Relaxed structures from a DFT study of these cases:
- an O dangling bond (backed by two Al) with added H near the interface of amorphous Al2O3 on monolayer WSe2
- an O dangling bond (backed by two Al) near the interface of amorphous Al2O3 on monolayer WSe2

They can include metastable forms and reference structures, such as a clean host or a free molecule. Learned potentials proposed many of the starting structures, and made any amorphous part.

A periodic cell (Al64H9O100Se32W16, charge +1), relaxed in HSE06+D3(BJ):
221
Lattice="13.1978 0 0 0 11.4296 0 0 0 19.3007" pbc="T T T"
Se 0.747 0.846 1.634
Se 4.038 0.855 1.589
Se 7.352 0.861 1.6
Se 10.644 0.862 1.64
Se 2.384 3.698 1.607
Se 5.697 3.696 1.606
Se 8.99 3.716 1.645
Se 4.042 6.538 1.571
Se 7.356 6.546 1.589
Se 0.728 6.559 1.622
Se 10.644 6.579 1.649
Se 2.38 9.423 1.577
Se 5.692 9.424 1.562
Se 9.002 9.427 1.595
Se 12.284 9.436 1.612
Se 12.278 3.739 1.681
W 5.694 5.61 3.244
W 4.041 8.453 3.206
W 7.335 8.463 3.223
W 2.407 11.32 3.249
W 5.691 11.326 3.233
W 0.754 2.759 3.288
W 4.038 2.753 3.258
W 7.34 2.753 3.275
W 10.63 2.76 3.303
W 2.404 5.604 3.25
W 8.988 5.619 3.283
W 12.286 5.632 3.308
W 0.744 8.478 3.251
W 10.641 8.484 3.275
W 8.982 11.323 3.263
W 12.296 11.327 3.282
Se 0.767 0.843 4.913
Se 4.053 0.842 4.903
Se 7.325 0.837 4.91
Se 10.626 0.837 4.931
Se 2.407 3.713 4.929
Se 5.682 3.712 4.912
Se 8.972 3.711 4.945
Se 0.771 6.575 4.906
Se 4.05 6.567 4.886
Se 7.323 6.581 4.903
Se 10.628 6.591 4.942
Se 2.422 9.402 4.877
Se 5.67 9.409 4.858
Se 8.958 9.408 4.892
Se 12.301 9.424 4.923
Se 12.296 3.711 4.951
H 1.413 7.43 7.035
H 1.766 11.001 7.05
H 9.553 6.211 7.407
O 12.372 0.605 7.718
H 7.429 8.599 7.666
O 6.938 9.428 7.768
O 9.721 10.299 7.795
O 1.511 10.517 7.84
O 1.402 2.299 7.936
O 9.453 5.426 7.944
O 1.334 7.585 7.988
Al 10.647 0.426 8.052
O 4.235 7.551 8.147
O 9.125 1.163 8.227
O 6.875 6.175 8.152
O 6.653 0.574 8.325
O 7.047 3.443 8.295
Al 8.025 10.925 8.348
O 4.284 1.976 8.396
O 11.64 3.227 8.418
O 12.022 6.011 8.378
O 12.154 8.979 8.373
Al 12.983 2.2 8.47
O 4.391 4.786 8.534
Al 5.329 8.975 8.518
O 4.255 10.356 8.63
Al 13.032 10.564 8.584
Al 5.359 3.346 8.684
Al 12.88 7.388 8.731
Al 10.905 4.747 8.844
Al 7.928 4.989 8.812
Al 5.374 6.345 8.901
Al 5.078 0.471 8.982
Al 2.619 2.048 9.074
Al 8.191 2.336 9.053
Al 2.735 7.353 9.056
Al 10.588 9.461 9.066
Al 2.475 10.319 9.379
O 9.271 3.699 9.56
O 11.367 11.046 9.676
O 2.332 5.873 9.893
O 5.959 8.081 9.859
O 9.775 8.249 9.931
O 2.702 0.52 10.025
O 0.734 10.133 10.049
O 8.23 10.475 10.072
Al 3.626 4.646 10.201
O 2.89 8.708 10.217
O 13.192 1.767 10.256
O 2.491 3.221 10.433
O 5.273 3.424 10.519
O 0.163 7.432 10.468
O 7.727 1.762 10.628
O 5.09 0.671 10.727
O 7.576 5.072 10.655
O 10.611 5.516 10.67
O 4.927 5.961 10.655
Al 12.046 0.696 11.129
Al 1.022 5.983 11.133
Al 8.535 9.012 11.149
H 10.114 2.052 11.175
Al 9.184 4.482 11.241
O 0.057 4.465 11.275
Al 10.67 7.261 11.311
Al 8.45 0.25 11.401
Al 0.009 9.174 11.361
O 10.201 1.114 11.465
Al 6.144 1.845 11.539
Al 0.962 2.84 11.476
Al 5.753 7.679 11.516
Al 6.015 4.772 11.585
Al 3.517 0.632 11.664
O 11.522 8.795 11.746
O 9.073 7.509 12.032
Al 3 8.696 12.006
O 10.414 3.448 12.111
O 6.902 8.96 12.107
Al 11.706 4.714 12.164
O 9.264 10.234 12.27
O 12.595 10.816 12.256
O 3.598 10.384 12.422
O 7.027 0.484 12.535
O 1.836 1.024 12.541
O 2.002 6.207 12.513
O 1.32 8.875 12.549
O 6.59 3.307 12.631
O 4.382 7.815 12.648
O 12.459 1.795 12.662
O 6.426 6.367 12.651
O 11.633 6.44 12.678
O 4.271 1.905 12.801
O 4.499 4.776 13.017
Al 10.873 9.994 13.044
O 1.766 3.462 13.07
O 8.727 5.1 13.092
Al 8.084 6.742 13.167
Al 10.633 1.944 13.316
Al 0.301 0.514 13.489
O 8.747 2.204 13.73
Al 2.613 5.11 13.729
O 12.156 4.218 13.822
Al 4.975 6.45 13.806
Al 7.069 9.527 13.782
Al 2.72 1.978 13.884
Al 5.186 3.216 13.899
Al 7.946 3.765 13.893
O 10.745 0.125 13.99
Al 7.534 0.986 14.124
Al 3.867 10.399 14.161
Al 11.765 7.079 14.288
Al 1.141 8.966 14.281
Al 0.456 3.562 14.38
O 7.832 7.989 14.392
O 10.932 8.702 14.372
O 5.475 9.91 14.693
O 0.453 10.544 14.694
O 7.864 10.8 14.716
O 0.886 1.863 14.839
O 6.54 4.31 14.843
O 3.546 6.195 14.838
O 3.287 0.482 14.875
O 6.146 1.801 14.89
O 3.646 3.221 14.939
O 0.166 7.653 14.935
O 2.824 9.116 14.859
O 1.371 4.92 15.031
O 10.954 2.316 15.059
Al 11.192 4.071 15.351
O 11.07 5.945 15.472
O 5.823 6.933 15.46
Al 10.581 0.619 15.714
O 9.353 4.174 15.854
Al 7.526 7.6 16.128
Al 10.517 8.938 16.114
O 12.794 3.615 16.247
O 8.853 1.179 16.276
Al 4.377 6.438 16.349
O 12.187 0.485 16.505
Al 6.597 4.69 16.549
O 9.376 7.691 16.533
Al 5.679 10.119 16.49
O 9.863 10.474 16.5
Al 0.153 10.562 16.524
Al 8.163 10.878 16.479
Al 3.156 0.55 16.647
Al 0.198 1.832 16.629
Al 6.051 1.753 16.658
Al 3.615 3.501 16.704
Al 0.882 4.826 16.718
Al 9.618 5.917 16.665
Al 2.972 8.973 16.674
Al 0.135 7.806 16.762
O 7.129 9.203 16.811
Al 8.915 2.792 16.929
O 7.744 5.957 16.897
O 12.103 9.069 16.874
O 4.837 4.805 16.987
O 1.289 9.167 17.007
O 3.989 10.411 16.992
O 6.545 0.133 17.054
O 1.448 0.511 17.056
O 4.307 1.879 17.132
O 7.121 3.086 17.219
O 3.761 7.648 17.343
O 2.047 3.689 17.358
O 0.348 6.277 17.455
O 10.165 2.783 18.139
O 10.444 5.392 18.117
H 11.331 5.741 18.237
H 11.718 2.289 18.323
H 10.349 3.73 18.349
O 12.712 2.115 18.371
H 13.085 2.798 18.941

A periodic cell (Al64H9O100Se32W16, charge -1), relaxed in HSE06+D3(BJ):
221
Lattice="13.1978 0 0 0 11.4296 0 0 0 19.3007" pbc="T T T"
Se 0.635 0.842 1.619
Se 3.922 0.853 1.58
Se 7.233 0.861 1.585
Se 10.528 0.865 1.613
Se 2.266 3.698 1.594
Se 5.577 3.697 1.593
Se 8.87 3.714 1.625
Se 3.924 6.54 1.56
Se 7.236 6.547 1.572
Se 0.61 6.557 1.605
Se 10.525 6.57 1.619
Se 2.267 9.422 1.567
Se 5.575 9.424 1.553
Se 8.883 9.426 1.575
Se 12.169 9.431 1.591
Se 12.159 3.738 1.66
W 3.92 2.752 3.247
W 2.284 5.604 3.237
W 5.577 5.611 3.232
W 0.627 8.476 3.236
W 3.926 8.454 3.2
W 7.219 8.463 3.209
W 2.29 11.318 3.24
W 5.576 11.326 3.224
W 8.869 11.325 3.243
W 0.633 2.758 3.272
W 7.222 2.753 3.26
W 10.514 2.761 3.281
W 8.869 5.619 3.264
W 12.167 5.629 3.289
W 10.524 8.479 3.251
W 12.179 11.325 3.259
Se 0.644 0.84 4.896
Se 3.936 0.842 4.893
Se 7.214 0.838 4.897
Se 10.515 0.837 4.908
Se 2.285 3.712 4.915
Se 5.566 3.712 4.9
Se 8.857 3.712 4.927
Se 12.175 3.71 4.935
Se 0.648 6.575 4.895
Se 3.931 6.565 4.875
Se 7.209 6.581 4.889
Se 10.51 6.59 4.921
Se 2.301 9.4 4.869
Se 5.56 9.41 4.854
Se 8.848 9.41 4.874
Se 12.18 9.423 4.903
H 1.418 7.444 7.053
H 1.683 11.162 7.172
H 9.553 6.201 7.456
O 12.332 0.547 7.699
H 7.441 8.457 7.764
O 6.964 9.3 7.797
O 9.728 10.194 7.795
O 1.469 10.496 7.831
O 1.404 2.155 7.9
O 9.463 5.369 7.918
O 1.346 7.556 8.009
Al 10.626 0.324 8.074
O 6.869 6.068 8.088
O 4.24 7.453 8.132
O 9.102 1.07 8.177
O 6.635 0.407 8.31
O 11.715 3.248 8.339
O 7.059 3.322 8.252
O 12.013 6.015 8.344
O 4.287 1.878 8.361
O 12.136 8.938 8.415
Al 8.042 10.82 8.369
Al 12.977 2.134 8.457
O 4.401 4.7 8.497
Al 5.325 8.877 8.514
O 4.238 10.251 8.601
Al 12.999 10.533 8.631
Al 5.366 3.254 8.654
Al 10.933 4.721 8.829
Al 7.932 4.889 8.759
Al 12.887 7.362 8.764
Al 5.398 6.252 8.909
Al 5.062 0.367 8.971
Al 2.619 1.968 9.059
Al 8.215 2.246 9.056
Al 2.755 7.268 9.064
Al 10.561 9.399 9.137
Al 2.454 10.231 9.368
O 9.317 3.588 9.481
O 11.345 11.004 9.674
O 5.965 7.947 9.827
O 2.36 5.782 9.881
O 9.716 8.145 9.923
O 2.711 0.434 9.992
O 0.736 10.05 10.052
O 8.398 10.442 10.095
O 13.152 1.684 10.217
Al 3.662 4.536 10.19
O 2.898 8.63 10.21
O 2.477 3.133 10.405
O 5.246 3.328 10.464
O 0.189 7.365 10.485
O 7.712 1.678 10.616
O 7.585 4.932 10.563
O 10.605 5.435 10.637
O 5.099 0.554 10.712
O 4.965 5.839 10.653
Al 1.061 5.911 11.135
Al 11.94 0.707 11.164
Al 9.201 4.269 11.165
Al 8.531 8.934 11.171
O 0.084 4.407 11.265
Al 10.625 7.179 11.311
Al 8.583 0.253 11.426
Al 13.186 9.138 11.379
Al 6.102 1.771 11.52
Al 0.924 2.722 11.503
Al 5.826 7.637 11.519
Al 3.504 0.56 11.639
O 10.228 0.968 11.647
Al 6.082 4.664 11.587
O 11.46 8.784 11.657
Al 3.009 8.614 12.006
O 6.894 8.988 11.998
O 9.043 7.397 12.054
O 10.453 3.483 12.204
Al 11.749 4.682 12.172
O 12.59 10.78 12.253
O 9.135 10.107 12.441
O 3.575 10.323 12.392
O 1.832 0.995 12.502
O 2.056 6.173 12.5
O 1.321 8.827 12.544
O 7.101 0.381 12.57
O 12.552 1.813 12.618
O 6.503 3.164 12.579
H 8.46 4.67 12.641
O 11.647 6.418 12.649
O 4.424 7.76 12.604
O 6.537 6.355 12.659
O 4.271 1.797 12.759
O 1.827 3.43 13.046
O 4.564 4.766 13.03
Al 10.866 9.991 13.046
Al 10.586 1.925 13.248
Al 8.087 6.964 13.395
Al 0.303 0.493 13.472
Al 7.263 9.903 13.564
Al 2.706 5.078 13.716
Al 2.775 1.955 13.837
O 8.769 2.369 13.837
O 12.268 4.249 13.829
Al 5.05 6.444 13.778
Al 5.302 3.23 13.923
O 10.817 0.084 14.032
Al 7.514 1.198 14.088
Al 3.917 10.42 14.118
Al 8.356 4.126 14.224
Al 11.827 7.024 14.276
O 11.021 8.664 14.329
Al 1.194 8.961 14.276
Al 0.543 3.542 14.359
O 7.776 8.375 14.37
O 8.772 5.884 14.537
O 5.557 10.093 14.595
O 0.503 10.536 14.688
O 0.923 1.843 14.831
O 3.606 6.203 14.812
O 2.893 9.113 14.823
O 7.912 11.07 14.786
O 3.284 0.478 14.851
O 6.097 1.82 14.934
O 3.693 3.218 14.902
O 6.643 4.274 14.852
O 0.237 7.628 14.915
O 11.073 2.293 14.998
O 1.466 4.886 15.028
Al 11.318 4.035 15.367
O 5.879 6.975 15.389
O 11.241 5.899 15.51
Al 10.648 0.631 15.728
O 9.441 4.047 15.875
Al 7.566 7.701 16.056
Al 10.573 8.937 16.059
O 12.883 3.602 16.267
Al 4.452 6.465 16.307
Al 9.54 5.948 16.364
O 9.397 7.74 16.442
Al 5.781 10.231 16.373
O 12.248 0.475 16.541
O 9.054 1.2 16.538
O 9.928 10.46 16.461
Al 0.206 10.55 16.51
Al 8.247 10.953 16.515
Al 3.209 0.56 16.617
Al 0.247 1.818 16.617
Al 6.65 4.73 16.55
Al 3.056 8.986 16.636
Al 6.092 1.803 16.694
Al 3.661 3.521 16.662
Al 0.961 4.832 16.708
Al 0.203 7.795 16.73
O 12.166 9.054 16.845
O 7.169 9.283 16.825
O 4.071 10.431 16.937
O 4.881 4.823 16.951
O 7.704 6.038 16.954
O 1.362 9.167 16.974
O 6.611 0.207 17.104
O 1.508 0.514 17.064
O 4.334 1.903 17.136
Al 8.993 2.816 17.099
O 7.179 3.122 17.272
O 3.806 7.645 17.321
O 2.125 3.72 17.384
O 0.463 6.289 17.457
O 10.306 5.518 17.964
H 11.184 5.894 18.047
O 10.278 2.981 18.268
H 10.399 3.975 18.327
O 12.779 2.168 18.38
H 11.797 2.44 18.35
H 0.041 2.855 18.873
